Relaxed structures from a DFT study of interstitial H in amorphous In-Ga-Sn oxide (In:Ga:Sn = 4:1:1)

They can include metastable forms and reference structures, such as a clean host or a free molecule. Learned potentials proposed many of the starting structures, and made any amorphous part.

A periodic cell (Ga10HIn40O95Sn10, charge +1), relaxed in r2SCAN:
156
Lattice="12.7366 0 0 0 12.7366 0 0 0 12.7366" pbc="T T T"
O 11.741 8.389 0.206
O 12.502 0.292 0.317
O 3.159 5.143 0.419
O 10.159 11.405 0.511
O 9.555 1.608 0.816
O 12.277 3.165 0.755
In 0.541 5.102 0.768
In 3.417 0.909 0.866
O 4.51 2.684 0.95
In 10.215 3.663 0.989
O 11.127 5.756 0.971
In 0.954 11.415 0.958
O 6.573 12.262 0.974
Ga 10.844 0.312 1.173
O 2.082 9.605 1.32
O 5.575 7.108 1.37
In 7.446 8.145 1.364
O 8.144 4.45 1.485
O 9.514 8.3 1.731
O 4.663 10.051 1.711
In 6.545 2.874 1.764
O 0.769 6.994 1.919
O 12.237 10.709 2.242
In 11.422 7.458 2.252
In 10.155 10.189 2.272
In 3.273 3.961 2.351
O 2.168 1.427 2.519
In 0.268 2.262 2.645
O 1.173 4.225 2.559
Sn 5.972 11.324 2.627
O 4.626 0.25 2.658
O 11.58 0.799 2.843
O 5.375 4.404 2.777
O 7.215 9.665 2.84
Ga 3.299 9.875 2.989
O 10.453 3.802 3.075
In 8.841 5.27 3.263
O 3.282 5.951 3.255
Sn 5.279 6.324 3.264
O 2.22 11.435 3.266
O 7.317 6.8 3.41
Ga 1.776 6.936 3.49
O 9.736 11.524 3.698
O 6.813 2.583 3.822
O 10.504 6.346 3.898
O 2.159 8.696 3.927
In 0.538 10.032 3.902
Sn 3.15 0.382 3.978
O 11.54 8.81 3.952
O 7.133 12.112 4.022
In 11.939 4.693 4.231
O 4.695 10.524 4.216
O 3.704 2.87 4.288
O 4.859 7.838 4.524
In 6.843 8.592 4.615
O 0.334 2.934 4.745
In 11.239 12.532 4.667
Ga 5.397 3.526 4.754
O 0.515 6.319 4.76
In 6.69 0.976 5.125
H 7.955 3.665 5.091
O 8.268 4.581 5.226
O 5.558 5.293 5.326
In 8.524 11.12 5.332
O 0.138 11.446 5.337
O 2.019 0.916 5.514
In 10.487 7.74 5.454
O 8.786 8.925 5.474
O 4.647 0.121 5.66
O 10.532 1.392 5.738
In 2.231 3.148 5.769
O 11.319 4.439 6.215
O 6.736 10.165 6.16
Sn 4.809 10.797 6.22
O 5.87 2.463 6.356
O 2.511 5.278 6.351
Ga 7.123 5.719 6.374
O 2.762 10.797 6.377
O 10.3 11.409 6.437
In 4.222 7.146 6.454
O 7.843 0.097 6.634
In 12.06 2.477 6.682
O 9.136 6.359 6.75
O 6.535 7.436 6.652
Sn 0.83 6.422 6.792
Sn 1.358 12.192 6.77
Ga 9.636 4.45 6.88
O 2.133 7.928 6.854
O 8.675 2.843 7.043
O 11.756 7.255 7.119
Ga 9.4 1.088 7.152
O 3.524 2.736 7.517
In 7.845 8.832 7.542
O 4.426 9.142 7.474
O 12.668 0.548 7.612
Sn 4.559 1.02 7.552
O 1.023 3.268 7.578
Ga 2.417 9.503 7.745
In 11.275 10.443 7.911
O 6.86 4.929 8.038
O 0.687 10.53 8.008
O 5.295 11.727 8.029
O 9.924 8.871 8.056
O 2.744 0.221 8.224
In 7.112 2.937 8.376
In 2.936 4.708 8.382
O 4.287 6.256 8.357
O 10.886 2.328 8.455
Sn 10.142 6.922 8.573
O 9.982 4.912 8.698
O 1.123 5.884 8.737
O 9.324 0.139 8.752
O 6.003 1.32 8.932
In 7.306 12.232 8.882
In 1.778 1.938 8.969
O 7.229 10.006 9.249
O 8.11 7.275 9.258
In 11.316 0.502 9.444
In 6.052 6.273 9.402
In 4.949 9.888 9.471
O 2.807 10.047 9.499
O 11.556 11.174 9.891
O 2.851 3.482 10.026
O 8.337 2.917 10.122
Sn 10.348 3.472 10.072
In 1.168 11.268 10.091
O 0.682 0.652 10.242
Ga 0.112 5.612 10.244
O 11.328 6.729 10.189
O 5.748 8.036 10.518
O 12.344 3.847 10.552
Sn 7.756 8.574 10.842
O 7.638 12.413 10.993
O 10.709 1.69 11.109
O 9.733 8.799 11.064
O 5.577 5.196 11.275
O 5.113 10.902 11.29
In 8.486 1.42 11.722
O 9.711 4.564 11.746
O 0.846 6.238 11.809
O 0.562 10.245 11.803
In 11.118 10.175 11.802
In 0.169 1.985 11.872
In 3.691 3.591 11.883
O 3.143 8.197 11.97
In 7.598 4.736 12.083
In 10.317 6.927 12.103
O 8.068 6.897 12.22
Ga 6.702 11.352 12.173
O 2.181 2.235 12.424
In 4.447 6.699 12.411
O 7.019 2.737 12.504
O 7.324 9.614 12.496
In 3.691 10.123 12.613
O 2.706 11.996 12.644
In 1.127 8.206 12.728

A periodic cell (Ga10HIn40O95Sn10, charge +1), relaxed in HSE06:
156
Lattice="12.7366 0 0 0 12.7366 0 0 0 12.7366" pbc="T T T"
In 1.134 8.181 0.008
O 11.748 8.399 0.21
O 12.497 0.28 0.317
O 3.255 5.15 0.376
O 10.185 11.409 0.507
O 9.541 1.607 0.789
O 12.227 3.153 0.764
In 0.434 5.097 0.784
In 3.376 0.905 0.908
O 4.475 2.666 0.948
In 0.935 11.393 0.944
In 10.176 3.655 0.998
O 11.078 5.781 0.963
O 6.534 12.227 0.988
Ga 10.842 0.331 1.161
O 2.053 9.589 1.313
O 5.62 7.122 1.371
In 7.464 8.186 1.351
O 8.144 4.471 1.505
In 6.516 2.907 1.747
O 4.634 10.03 1.736
O 9.517 8.349 1.768
O 0.727 6.968 1.935
In 3.3 4.026 2.326
In 11.398 7.468 2.264
In 10.182 10.222 2.263
O 12.246 10.718 2.266
O 2.11 1.321 2.546
O 1.22 4.188 2.477
In 0.275 2.265 2.647
Sn 5.944 11.304 2.639
O 4.592 0.218 2.682
O 5.382 4.442 2.742
O 11.559 0.824 2.836
O 7.172 9.648 2.848
Ga 3.291 9.842 3.017
O 10.446 3.837 3.071
O 3.297 6.003 3.207
In 8.834 5.281 3.281
Sn 5.297 6.344 3.264
O 2.214 11.376 3.308
O 7.322 6.8 3.44
Ga 1.755 6.918 3.49
O 9.734 11.518 3.705
O 6.764 2.569 3.785
O 10.495 6.356 3.913
O 2.133 8.674 3.928
In 0.532 10.028 3.921
Sn 3.119 0.312 3.986
O 11.567 8.787 3.976
O 7.118 12.09 4.017
O 4.684 10.513 4.24
O 3.679 2.942 4.259
In 11.898 4.692 4.275
O 4.88 7.823 4.555
In 6.855 8.588 4.626
O 0.335 2.958 4.731
Ga 5.382 3.523 4.745
In 11.236 12.533 4.65
O 0.53 6.271 4.775
In 6.678 0.967 5.089
H 7.959 3.666 5.127
O 8.266 4.581 5.234
O 5.571 5.285 5.308
In 8.52 11.12 5.33
O 0.146 11.478 5.321
O 2.037 0.914 5.515
In 10.491 7.744 5.469
O 8.788 8.921 5.483
O 4.65 0.107 5.665
O 10.559 1.376 5.749
In 2.232 3.152 5.754
O 11.301 4.403 6.234
O 6.74 10.155 6.16
Sn 4.82 10.8 6.233
O 5.866 2.448 6.317
O 2.504 5.271 6.37
Ga 7.112 5.708 6.37
O 2.768 10.809 6.393
O 10.305 11.386 6.416
In 4.242 7.171 6.483
O 7.849 0.106 6.591
In 12.067 2.467 6.692
O 6.553 7.428 6.682
Sn 0.855 6.42 6.805
O 9.157 6.35 6.761
Sn 1.36 12.197 6.766
Ga 9.631 4.445 6.911
O 2.148 7.924 6.883
O 8.674 2.84 7.043
Ga 9.392 1.085 7.13
O 11.771 7.209 7.111
Sn 4.565 1.038 7.52
O 3.541 2.751 7.486
In 7.868 8.835 7.543
O 4.429 9.157 7.481
O 12.681 0.543 7.617
O 1.037 3.233 7.567
Ga 2.417 9.517 7.747
In 11.262 10.46 7.911
O 6.878 4.924 8.039
O 9.959 8.852 8.028
O 0.675 10.536 7.996
O 5.31 11.726 8.032
O 2.764 0.241 8.195
O 4.315 6.226 8.346
In 7.126 2.941 8.381
In 2.956 4.691 8.376
O 10.896 2.332 8.461
Sn 10.155 6.912 8.565
O 9.329 0.121 8.718
O 9.976 4.91 8.722
O 1.134 5.855 8.746
O 6.011 1.325 8.884
In 7.313 12.244 8.881
In 1.784 1.918 8.959
O 7.271 10.03 9.233
O 8.146 7.295 9.258
In 11.311 0.51 9.433
In 6.085 6.303 9.381
In 4.952 9.916 9.469
O 2.8 10.07 9.492
O 11.55 11.187 9.878
O 2.891 3.438 10.005
O 8.367 2.852 10.089
Sn 10.347 3.46 10.08
In 1.144 11.261 10.074
O 0.689 0.646 10.235
O 11.327 6.726 10.186
Ga 0.113 5.61 10.252
O 5.787 8.086 10.454
O 12.327 3.856 10.569
Sn 7.778 8.605 10.821
O 7.599 12.448 10.996
O 10.727 1.68 11.1
O 9.749 8.832 11.053
O 5.691 5.302 11.257
O 5.095 10.884 11.304
In 8.454 1.448 11.72
O 9.684 4.524 11.751
O 0.829 6.216 11.839
O 0.553 10.247 11.786
In 11.128 10.188 11.795
In 0.131 1.969 11.875
In 3.599 3.55 11.898
O 3.164 8.182 12.004
In 7.61 4.801 12.126
In 10.331 6.967 12.09
O 8.119 6.947 12.229
Ga 6.681 11.36 12.17
O 2.127 2.21 12.446
In 4.499 6.703 12.411
O 7.024 2.792 12.508
O 7.337 9.631 12.472
In 3.681 10.114 12.638
O 2.709 11.982 12.7

A periodic cell (Ga10HIn40O95Sn10, charge +1), relaxed in r2SCAN:
156
Lattice="12.7366 0 0 0 12.7366 0 0 0 12.7366" pbc="T T T"
In 1.091 8.209 0.04
O 12.479 0.291 0.291
O 11.692 8.392 0.265
O 3.192 5.132 0.383
O 10.147 11.41 0.53
In 3.339 0.904 0.789
O 9.505 1.629 0.845
O 12.234 3.166 0.794
In 0.507 5.101 0.783
O 4.502 2.634 0.895
O 11.111 5.745 1.003
In 0.91 11.43 1.018
O 6.647 12.259 1.012
Ga 10.818 0.341 1.136
In 10.174 3.694 1.051
O 5.56 7.097 1.396
In 7.407 8.172 1.408
O 2.032 9.626 1.357
O 8.132 4.468 1.522
In 6.553 2.833 1.712
O 4.642 10.037 1.687
O 9.46 8.338 1.783
O 0.723 6.988 1.94
In 3.274 3.934 2.289
In 11.35 7.436 2.286
In 10.119 10.215 2.311
O 2.075 1.363 2.441
O 12.18 10.846 2.375
O 4.513 0.185 2.531
O 1.199 4.206 2.545
Sn 5.909 11.35 2.614
In 0.236 2.289 2.674
O 5.352 4.33 2.729
O 11.506 0.859 2.817
O 7.206 9.747 2.909
Ga 3.274 9.87 2.986
O 10.369 3.765 3.162
O 3.253 5.918 3.215
Sn 5.244 6.251 3.283
O 2.189 11.417 3.306
In 8.723 5.18 3.423
O 7.263 6.789 3.426
Ga 1.752 6.902 3.491
O 6.915 2.558 3.728
O 9.595 11.589 3.703
Sn 3.124 0.42 3.944
O 10.427 6.342 3.925
O 2.154 8.663 3.934
O 11.498 8.827 3.945
In 0.542 10.001 3.936
O 6.91 12.367 4.086
O 3.68 2.722 4.227
O 4.688 10.489 4.195
In 11.854 4.72 4.29
O 4.83 7.793 4.528
H 6.196 0.004 4.64
In 6.814 8.556 4.632
In 11.246 12.494 4.555
Ga 5.413 3.328 4.688
O 0.236 2.954 4.76
O 0.467 6.335 4.761
O 5.417 5.149 5.24
In 8.339 11.175 5.278
O 1.844 0.9 5.402
In 8.022 2.03 5.372
O 8.217 4.61 5.387
O 0.021 11.356 5.4
In 10.475 7.768 5.474
O 8.767 8.991 5.48
O 4.532 0.093 5.556
O 10.345 1.352 5.65
In 2.177 3.099 5.729
O 6.668 10.147 6.147
Sn 4.743 10.834 6.198
O 6.051 2.405 6.255
O 11.281 4.46 6.28
O 2.429 5.24 6.313
Ga 6.897 5.56 6.311
O 2.693 10.782 6.359
O 7.887 0.18 6.536
In 4.196 7.233 6.468
O 10.192 11.451 6.491
O 6.531 7.352 6.618
In 11.949 2.481 6.73
Sn 0.822 6.432 6.801
O 9.274 6.546 6.828
Sn 1.309 12.223 6.755
Ga 9.552 4.599 6.878
O 2.137 7.931 6.899
Ga 9.641 0.441 7.131
O 8.829 2.838 7.137
O 11.831 7.381 7.156
Sn 4.703 1.089 7.35
O 3.629 2.788 7.339
O 12.415 0.407 7.503
In 7.867 8.775 7.521
O 4.406 9.188 7.487
O 1.036 3.1 7.563
Ga 2.387 9.536 7.769
In 11.314 10.473 7.934
O 6.831 4.889 8.047
O 5.307 11.793 7.959
O 2.767 0.283 8.074
O 9.934 8.955 8.125
O 0.695 10.558 8.057
In 2.989 4.683 8.291
O 4.3 6.263 8.316
In 7.241 2.923 8.442
O 11.012 2.346 8.589
Sn 10.207 6.991 8.607
O 9.954 4.965 8.737
O 1.141 5.812 8.729
O 9.34 0.025 8.869
O 6.03 1.349 8.878
In 7.254 12.247 8.919
In 1.915 1.923 9.01
O 7.195 10.004 9.231
O 8.096 7.299 9.266
In 6.058 6.277 9.391
In 11.347 0.523 9.546
In 4.949 9.898 9.479
O 2.812 10.077 9.526
O 3.037 3.453 9.938
O 11.581 11.188 9.941
Sn 10.382 3.525 10.104
O 0.722 0.661 10.215
O 8.405 2.905 10.163
O 11.38 6.771 10.22
In 1.171 11.267 10.174
Ga 0.158 5.642 10.265
O 5.72 8.034 10.53
O 12.363 3.903 10.644
Sn 7.734 8.579 10.851
O 7.598 12.444 11.016
O 9.717 8.786 11.078
O 10.729 1.726 11.184
O 5.582 5.215 11.274
O 5.103 10.924 11.304
In 8.487 1.436 11.738
In 3.768 3.607 11.84
O 9.702 4.617 11.769
O 0.857 6.26 11.847
In 11.09 10.165 11.82
In 0.161 2.019 11.884
O 0.525 10.219 11.859
O 3.111 8.208 12.005
In 7.59 4.793 12.135
In 10.301 6.914 12.116
O 8.049 6.925 12.249
Ga 6.691 11.359 12.198
O 2.187 2.272 12.323
In 4.447 6.724 12.415
O 7.007 2.778 12.458
O 7.303 9.618 12.51
In 3.648 10.135 12.603
O 2.614 11.979 12.571

A periodic cell (Ga10HIn40O95Sn10, charge +1), relaxed in HSE06:
156
Lattice="12.7366 0 0 0 12.7366 0 0 0 12.7366" pbc="T T T"
In 1.1 8.197 0.052
O 12.478 0.292 0.286
O 3.29 5.147 0.331
O 11.7 8.396 0.256
O 10.176 11.412 0.529
In 3.312 0.908 0.835
O 9.505 1.631 0.824
O 12.196 3.165 0.797
In 0.421 5.104 0.788
O 4.482 2.627 0.891
O 11.072 5.769 0.994
In 0.895 11.423 0.993
O 6.606 12.216 1.026
Ga 10.823 0.357 1.127
In 10.148 3.693 1.057
O 5.604 7.109 1.393
In 7.427 8.203 1.404
O 2.001 9.627 1.356
O 8.133 4.49 1.537
In 6.535 2.876 1.707
O 4.608 10.018 1.718
O 9.467 8.381 1.814
O 0.692 6.97 1.948
In 3.301 3.999 2.248
In 11.335 7.448 2.287
In 10.154 10.242 2.306
O 12.196 10.852 2.378
O 2.017 1.261 2.461
O 1.248 4.175 2.451
O 4.484 0.16 2.556
Sn 5.877 11.326 2.627
In 0.25 2.296 2.664
O 5.351 4.364 2.707
O 11.503 0.876 2.809
O 7.169 9.728 2.915
Ga 3.263 9.855 3.022
O 10.366 3.802 3.153
O 3.267 5.965 3.172
Sn 5.258 6.273 3.282
In 8.728 5.203 3.431
O 2.194 11.378 3.373
O 7.266 6.791 3.451
Ga 1.738 6.895 3.489
O 6.873 2.551 3.712
O 9.62 11.572 3.723
O 10.432 6.354 3.93
O 2.125 8.652 3.933
In 0.534 10.012 3.947
Sn 3.102 0.388 3.958
O 11.522 8.813 3.958
O 6.895 12.329 4.072
O 3.65 2.748 4.199
O 4.686 10.469 4.225
In 11.826 4.719 4.324
In 11.251 12.521 4.547
O 4.849 7.779 4.56
In 6.822 8.557 4.645
H 6.199 12.718 4.628
O 0.251 2.981 4.73
Ga 5.377 3.33 4.674
O 0.489 6.291 4.773
O 5.424 5.145 5.218
In 8.344 11.174 5.273
O 1.851 0.9 5.416
In 7.958 2.05 5.369
O 8.214 4.608 5.381
O 0.017 11.383 5.393
In 10.48 7.772 5.479
O 8.77 8.988 5.491
O 4.522 0.085 5.566
O 10.405 1.351 5.672
In 2.174 3.1 5.72
O 6.01 2.408 6.233
O 6.678 10.148 6.152
Sn 4.754 10.841 6.214
O 11.258 4.417 6.284
O 2.426 5.22 6.335
Ga 6.888 5.551 6.3
O 2.701 10.788 6.385
O 7.903 0.205 6.451
In 4.226 7.261 6.502
O 10.178 11.455 6.516
O 6.551 7.346 6.638
In 11.957 2.468 6.739
Sn 0.854 6.428 6.809
O 9.296 6.529 6.819
Sn 1.311 12.22 6.755
Ga 9.54 4.58 6.879
O 2.162 7.923 6.924
Ga 9.622 0.459 7.112
O 8.804 2.82 7.117
O 11.845 7.326 7.14
Sn 4.697 1.094 7.34
O 3.619 2.782 7.333
O 12.449 0.407 7.533
O 1.034 3.08 7.549
In 7.886 8.783 7.524
O 4.418 9.204 7.502
Ga 2.386 9.542 7.776
In 11.3 10.486 7.94
O 6.849 4.88 8.037
O 5.324 11.803 7.961
O 2.775 0.286 8.064
O 9.968 8.927 8.097
O 0.678 10.548 8.051
In 3.007 4.667 8.293
O 4.332 6.231 8.305
In 7.256 2.927 8.459
O 11.003 2.345 8.588
Sn 10.22 6.968 8.585
O 9.939 4.951 8.74
O 1.159 5.798 8.737
O 9.303 0.047 8.849
O 6.042 1.356 8.842
In 1.899 1.903 8.987
In 7.241 12.252 8.956
O 7.213 10.014 9.231
O 8.121 7.314 9.258
In 6.095 6.286 9.372
In 11.333 0.529 9.535
In 4.947 9.893 9.493
O 2.805 10.089 9.523
O 3.04 3.416 9.928
O 11.559 11.204 9.93
Sn 10.382 3.519 10.107
In 1.146 11.263 10.146
O 0.722 0.656 10.213
O 8.422 2.876 10.156
O 11.374 6.754 10.205
Ga 0.163 5.64 10.267
O 5.749 8.053 10.492
O 12.35 3.908 10.646
Sn 7.754 8.588 10.838
O 7.567 12.469 11.04
O 9.729 8.809 11.069
O 10.739 1.723 11.172
O 5.68 5.284 11.251
O 5.088 10.898 11.318
In 8.469 1.456 11.744
In 3.697 3.571 11.841
O 9.693 4.597 11.77
O 0.519 10.226 11.835
In 11.096 10.171 11.815
In 0.139 2.014 11.885
O 0.841 6.247 11.866
O 3.134 8.202 12.044
In 10.315 6.935 12.096
In 7.607 4.83 12.155
O 8.095 6.955 12.248
Ga 6.673 11.351 12.204
O 2.148 2.261 12.355
In 4.507 6.736 12.4
O 7.023 2.815 12.476
O 7.312 9.618 12.49
In 3.636 10.134 12.633
O 2.627 11.976 12.624

A periodic cell (Ga10HIn40O95Sn10, charge -1), relaxed in r2SCAN:
156
Lattice="12.7366 0 0 0 12.7366 0 0 0 12.7366" pbc="T T T"
In 1.139 8.194 0.01
O 3.293 5.002 0.216
O 11.752 8.389 0.216
O 12.486 0.277 0.283
O 10.179 11.403 0.526
In 0.504 5.064 0.733
O 9.54 1.604 0.822
O 12.213 3.152 0.765
In 3.399 0.879 0.889
O 11.123 5.743 0.94
O 4.519 2.587 1.047
In 10.159 3.681 1.008
In 0.961 11.425 0.972
O 6.59 12.271 0.997
Ga 10.844 0.329 1.167
O 5.583 7.121 1.326
O 2.082 9.602 1.345
In 7.469 8.151 1.367
O 8.139 4.479 1.536
In 6.537 2.828 1.734
O 4.677 10.04 1.741
O 9.529 8.339 1.756
O 0.74 6.96 1.901
In 3.332 3.978 2.188
In 11.388 7.425 2.247
In 10.192 10.202 2.295
O 12.265 10.762 2.298
O 2.064 1.21 2.518
O 1.256 4.176 2.457
In 0.288 2.264 2.624
O 4.601 0.181 2.678
O 5.406 4.422 2.741
Sn 5.989 11.332 2.655
O 11.569 0.823 2.834
O 7.226 9.676 2.844
Ga 3.345 9.828 3.045
O 10.41 3.782 3.094
O 3.28 5.975 3.083
Sn 5.267 6.341 3.216
In 8.744 5.165 3.422
O 7.285 6.822 3.399
Ga 1.766 6.902 3.449
O 2.278 11.355 3.381
O 9.71 11.56 3.676
O 6.74 2.509 3.759
O 10.461 6.341 3.879
O 2.164 8.643 3.931
O 11.576 8.795 3.942
In 0.574 10.024 3.933
Sn 3.151 0.365 4.009
O 7.112 12.118 4.087
O 3.664 2.857 4.224
In 11.87 4.701 4.239
O 4.764 10.458 4.257
O 4.831 7.822 4.51
In 6.814 8.602 4.617
In 11.252 12.517 4.641
O 0.323 2.975 4.696
Ga 5.385 3.498 4.667
O 0.533 6.266 4.735
In 6.776 1.032 5.181
O 5.38 5.269 5.274
In 8.536 11.111 5.341
O 0.185 11.496 5.324
O 8.182 4.714 5.356
In 10.492 7.744 5.443
O 8.785 8.936 5.435
O 2.055 0.959 5.55
O 4.668 0.108 5.686
In 2.241 3.204 5.729
O 10.542 1.345 5.756
O 11.2 4.446 6.188
O 6.759 10.138 6.205
Sn 4.841 10.799 6.25
O 5.795 2.479 6.332
Ga 6.922 5.642 6.287
O 2.553 5.334 6.357
O 2.784 10.822 6.396
O 10.376 11.309 6.352
In 4.182 7.15 6.454
In 12.01 2.528 6.64
O 6.508 7.398 6.643
O 7.894 0.078 6.658
Ga 9.473 4.521 6.787
Sn 0.854 6.456 6.769
O 9.257 6.553 6.805
O 2.133 7.976 6.839
Sn 1.377 12.218 6.784
O 8.653 2.812 7.072
O 11.833 7.341 7.098
Ga 9.43 1.123 7.208
O 0.982 3.349 7.45
In 7.913 8.747 7.517
O 4.422 9.139 7.483
O -0.001 0.633 7.637
Sn 4.543 1.041 7.553
O 3.493 2.768 7.612
Ga 2.432 9.534 7.761
In 11.273 10.474 7.944
O 6.832 4.942 8.007
O 0.702 10.578 8.021
O 9.961 8.906 8.13
O 5.292 11.701 8.064
O 2.746 0.252 8.245
O 10.881 2.301 8.446
In 7.081 2.964 8.375
In 2.912 4.743 8.427
O 4.287 6.267 8.377
Sn 10.222 6.926 8.559
O 9.42 0.015 8.716
O 9.917 4.91 8.652
O 1.109 5.954 8.715
O 6.065 1.27 8.846
In 1.68 1.988 8.883
In 7.356 12.204 8.859
O 7.292 10.014 9.217
O 8.145 7.288 9.28
In 6.105 6.348 9.355
In 11.345 0.511 9.477
In 4.979 9.923 9.472
O 2.82 10.063 9.519
O 11.606 11.185 9.923
Sn 10.297 3.485 10.035
O 8.345 2.834 10.07
O 2.313 3.654 10.055
In 1.2 11.298 10.124
Ga 0.172 5.554 10.237
O 11.368 6.691 10.184
O 0.695 0.673 10.254
O 5.774 8.123 10.469
O 12.262 3.85 10.561
H 4.878 2.537 10.724
Sn 7.789 8.618 10.831
O 7.646 12.42 10.987
O 10.693 1.7 11.107
O 9.773 8.821 11.061
O 5.774 5.374 11.218
O 5.114 10.914 11.32
In 8.486 1.435 11.717
In 3.711 3.369 11.683
O 9.666 4.567 11.729
O 0.852 6.227 11.812
O 0.585 10.239 11.822
In 11.144 10.185 11.818
In 0.164 2.009 11.87
O 3.158 8.169 12.005
In 7.596 4.819 12.148
In 10.34 6.93 12.072
Ga 6.709 11.373 12.184
O 8.128 6.968 12.26
In 4.473 6.639 12.357
O 2.129 2.252 12.539
O 7.079 2.785 12.507
O 7.354 9.645 12.496
In 3.707 10.094 12.642
O 2.707 11.971 12.635

A periodic cell (Ga10HIn40O95Sn10, charge -1), relaxed in HSE06:
156
Lattice="12.7366 0 0 0 12.7366 0 0 0 12.7366" pbc="T T T"
In 1.135 8.181 0.019
O 3.337 4.985 0.195
O 11.752 8.4 0.211
O 12.501 0.289 0.288
O 10.212 11.412 0.513
In 0.447 5.068 0.744
O 9.548 1.609 0.801
O 12.2 3.148 0.764
In 3.374 0.882 0.914
O 11.1 5.765 0.933
In 0.941 11.407 0.938
In 10.15 3.681 1.014
O 6.56 12.218 1.014
O 4.502 2.573 1.067
Ga 10.858 0.349 1.154
O 5.611 7.121 1.339
O 2.044 9.596 1.326
In 7.479 8.17 1.36
O 8.148 4.493 1.553
In 6.515 2.862 1.728
O 9.529 8.377 1.782
O 4.641 10.017 1.771
O 0.71 6.949 1.912
In 3.343 4.007 2.175
In 11.368 7.432 2.253
In 10.217 10.229 2.275
O 12.271 10.766 2.297
O 1.277 4.159 2.407
O 2.041 1.176 2.532
In 0.293 2.268 2.626
O 4.578 0.152 2.698
O 5.402 4.442 2.727
Sn 5.963 11.301 2.669
O 11.564 0.832 2.832
O 7.179 9.643 2.855
O 10.418 3.811 3.087
O 3.288 6.009 3.051
Ga 3.337 9.815 3.084
Sn 5.275 6.347 3.228
In 8.747 5.169 3.438
O 7.285 6.811 3.424
Ga 1.754 6.891 3.446
O 2.265 11.324 3.41
O 6.705 2.496 3.736
O 9.724 11.531 3.696
O 10.46 6.346 3.886
O 2.138 8.634 3.924
In 0.559 10.023 3.931
Sn 3.126 0.321 4.005
O 11.591 8.778 3.954
O 7.109 12.091 4.071
O 3.643 2.902 4.213
In 11.855 4.702 4.266
O 4.747 10.454 4.282
O 4.846 7.804 4.542
In 6.831 8.58 4.635
In 11.244 12.525 4.638
O 0.32 2.988 4.683
Ga 5.369 3.489 4.664
O 0.546 6.239 4.745
In 6.746 1.007 5.139
O 5.393 5.256 5.265
In 8.531 11.105 5.343
O 0.172 11.499 5.319
O 8.195 4.718 5.369
In 10.496 7.74 5.449
O 2.06 0.947 5.533
O 8.792 8.934 5.456
O 4.667 0.091 5.693
In 2.235 3.205 5.715
O 10.556 1.346 5.759
O 11.195 4.424 6.196
O 6.758 10.123 6.2
O 5.792 2.454 6.296
Ga 6.914 5.622 6.295
Sn 4.848 10.799 6.266
O 2.543 5.332 6.369
O 2.788 10.83 6.41
O 10.353 11.339 6.376
In 4.197 7.165 6.481
O 7.883 0.083 6.617
In 12.009 2.524 6.649
O 6.529 7.384 6.665
Ga 9.478 4.52 6.803
Sn 0.873 6.461 6.775
O 9.284 6.543 6.81
Sn 1.376 12.218 6.77
O 2.148 7.973 6.862
O 8.664 2.815 7.095
O 11.846 7.316 7.087
Ga 9.405 1.11 7.171
O 0.992 3.314 7.432
Sn 4.548 1.068 7.518
In 7.924 8.751 7.526
O 4.423 9.149 7.491
O 0.004 0.621 7.626
O 3.502 2.78 7.572
Ga 2.434 9.544 7.762
In 11.271 10.474 7.929
O 6.83 4.927 8.018
O 0.691 10.579 8.008
O 9.986 8.893 8.112
O 5.308 11.693 8.073
O 2.761 0.272 8.206
In 7.108 2.962 8.4
In 2.916 4.729 8.413
O 4.303 6.239 8.369
O 10.916 2.32 8.463
Sn 10.229 6.922 8.554
O 9.382 0.068 8.713
O 9.922 4.913 8.669
O 1.109 5.93 8.714
O 6.059 1.282 8.811
In 1.683 1.969 8.864
In 7.346 12.218 8.869
O 7.329 10.033 9.212
In 6.117 6.356 9.349
O 8.166 7.298 9.275
In 11.328 0.523 9.461
In 4.976 9.942 9.474
O 2.809 10.085 9.511
O 11.579 11.201 9.895
Sn 10.311 3.485 10.044
O 2.338 3.614 10.021
O 8.367 2.825 10.075
In 1.168 11.294 10.093
O 0.69 0.665 10.236
Ga 0.169 5.567 10.242
O 11.364 6.699 10.181
O 5.805 8.153 10.408
O 12.262 3.87 10.584
H 4.933 2.614 10.746
Sn 7.799 8.63 10.813
O 7.61 12.45 11.001
O 10.708 1.699 11.099
O 9.775 8.838 11.054
O 5.832 5.444 11.233
O 5.1 10.884 11.337
In 8.478 1.455 11.717
In 3.691 3.346 11.678
O 9.664 4.548 11.739
O 0.841 6.222 11.831
O 0.565 10.249 11.79
In 11.142 10.191 11.796
In 0.162 2.006 11.863
O 3.173 8.154 12.04
In 10.35 6.956 12.064
In 7.617 4.848 12.173
Ga 6.694 11.367 12.185
O 8.162 6.99 12.264
In 4.487 6.628 12.389
O 2.129 2.223 12.512
O 7.096 2.816 12.524
O 7.361 9.642 12.476
In 3.696 10.085 12.669
O 2.718 11.96 12.688
